Relaxed structures: I4/mcm Ta2Ni(101) on C2/m NbSb2(10-1)

6 cells of Ta2Ni(101) on 4 of NbSb2(10-1), with [3-1-3] along [121]; the film is strained by −1.5% and −3.1% in the plane and +1.9% along its normal. The learned potential PET-MAD placed the film on the substrate, for up to three pairs of terminations. DFT then relaxed up to 6 Å on each side of the interface, with the rest of the substrate held and the rest of the film rigid, and the same atoms of each slab alone.

The strained slab of I4/mcm Ta2Ni(101) alone (42 Ni and 84 Ta atoms), relaxed in r2SCAN+rVV10:
126
Lattice="7.3157 9.4491 0 -7.3157 9.4491 0 0 0 25.92" pbc="T T F"
Ta 1.895 3.688 6.556
Ta -4.201 8.413 6.556
Ta 0.676 8.413 6.556
Ta 5.553 8.413 6.556
Ta -0.543 13.138 6.556
Ta 4.334 13.138 6.556
Ta -2.933 6.148 7.557
Ta 1.944 6.148 7.557
Ta -4.152 10.873 7.557
Ta 0.725 10.872 7.557
Ta 5.602 10.873 7.557
Ta -0.494 15.597 7.557
Ni 0.667 2.083 7.817
Ni -0.552 6.808 7.817
Ni 4.325 6.808 7.817
Ni -1.772 11.533 7.817
Ni 3.105 11.533 7.817
Ni 1.886 16.257 7.817
Ta -0.639 4.301 8.021
Ta -6.735 9.025 8.021
Ta -1.858 9.025 8.021
Ta 3.019 9.025 8.021
Ta -3.077 13.75 8.021
Ta 1.8 13.75 8.021
Ta 1.885 3.725 9.405
Ta -4.211 8.45 9.405
Ta 0.666 8.45 9.405
Ta 5.543 8.45 9.405
Ta -0.554 13.174 9.405
Ta 4.324 13.174 9.405
Ni -4.298 5.892 9.746
Ni 0.579 5.892 9.746
Ni -5.518 10.617 9.746
Ni -0.64 10.617 9.746
Ni 4.237 10.617 9.746
Ni -1.86 15.341 9.746
Ta -0.623 1.875 10.117
Ta -1.842 6.6 10.117
Ta 3.035 6.6 10.117
Ta -3.061 11.324 10.117
Ta 1.816 11.324 10.117
Ta 0.596 16.049 10.117
Ta -0.675 4.309 11.345
Ta -6.772 9.033 11.345
Ta -1.895 9.033 11.345
Ta 2.982 9.033 11.345
Ta -3.114 13.758 11.345
Ta 1.763 13.758 11.345
Ni -3.131 5.017 11.69
Ni 1.746 5.017 11.69
Ni -4.35 9.742 11.69
Ni 0.527 9.742 11.69
Ni 5.404 9.742 11.69
Ni -0.692 14.466 11.69
Ta 1.661 2.491 12.041
Ta -4.435 7.216 12.041
Ta 0.442 7.216 12.041
Ta 5.319 7.216 12.041
Ta -0.777 11.94 12.041
Ta 4.1 11.94 12.041
Ta -0.7 1.915 13.289
Ta -1.919 6.64 13.289
Ta 2.958 6.64 13.289
Ta -3.139 11.364 13.289
Ta 1.738 11.364 13.289
Ta 0.519 16.089 13.289
Ni -1.988 4.11 13.633
Ni 2.889 4.11 13.633
Ni -3.207 8.834 13.633
Ni 1.67 8.834 13.633
Ni 6.547 8.834 13.633
Ni 0.45 13.559 13.633
Ta 0.445 4.812 13.977
Ta -5.651 9.537 13.977
Ta -0.774 9.537 13.977
Ta 4.103 9.537 13.977
Ta -1.993 14.261 13.977
Ta 2.884 14.261 13.977
Ta 1.622 2.51 15.194
Ta -4.474 7.234 15.194
Ta 0.403 7.234 15.194
Ta 5.28 7.234 15.194
Ta -0.816 11.959 15.194
Ta 4.061 11.959 15.194
Ni -0.804 3.221 15.556
Ni -2.023 7.946 15.556
Ni 2.854 7.946 15.556
Ni -3.242 12.67 15.556
Ni 1.635 12.67 15.556
Ni 0.416 17.395 15.556
Ta -2.112 5.404 15.892
Ta 2.765 5.404 15.892
Ta -3.331 10.129 15.892
Ta 1.546 10.129 15.892
Ta 6.423 10.129 15.892
Ta 0.326 14.853 15.892
Ta 0.422 4.775 17.273
Ta -5.674 9.5 17.273
Ta -0.797 9.5 17.273
Ta 4.08 9.5 17.273
Ta -2.016 14.224 17.273
Ta 2.861 14.224 17.273
Ni 0.326 2.284 17.495
Ni -0.893 7.008 17.495
Ni 3.984 7.008 17.495
Ni -2.113 11.733 17.495
Ni 2.765 11.733 17.495
Ni 1.545 16.457 17.495
Ta -2.122 2.975 17.734
Ta -3.341 7.699 17.734
Ta 1.536 7.699 17.734
Ta -4.56 12.424 17.734
Ta 0.317 12.424 17.734
Ta -0.903 17.148 17.734
Ta -2.084 5.402 18.87
Ta 2.793 5.402 18.87
Ta -3.304 10.127 18.87
Ta 1.573 10.127 18.87
Ta 6.451 10.127 18.87
Ta 0.354 14.851 18.87
Ni -4.446 6.158 19.35
Ni 0.432 6.158 19.35
Ni -5.665 10.883 19.35
Ni -0.788 10.883 19.35
Ni 4.089 10.883 19.35
Ni -2.007 15.607 19.35
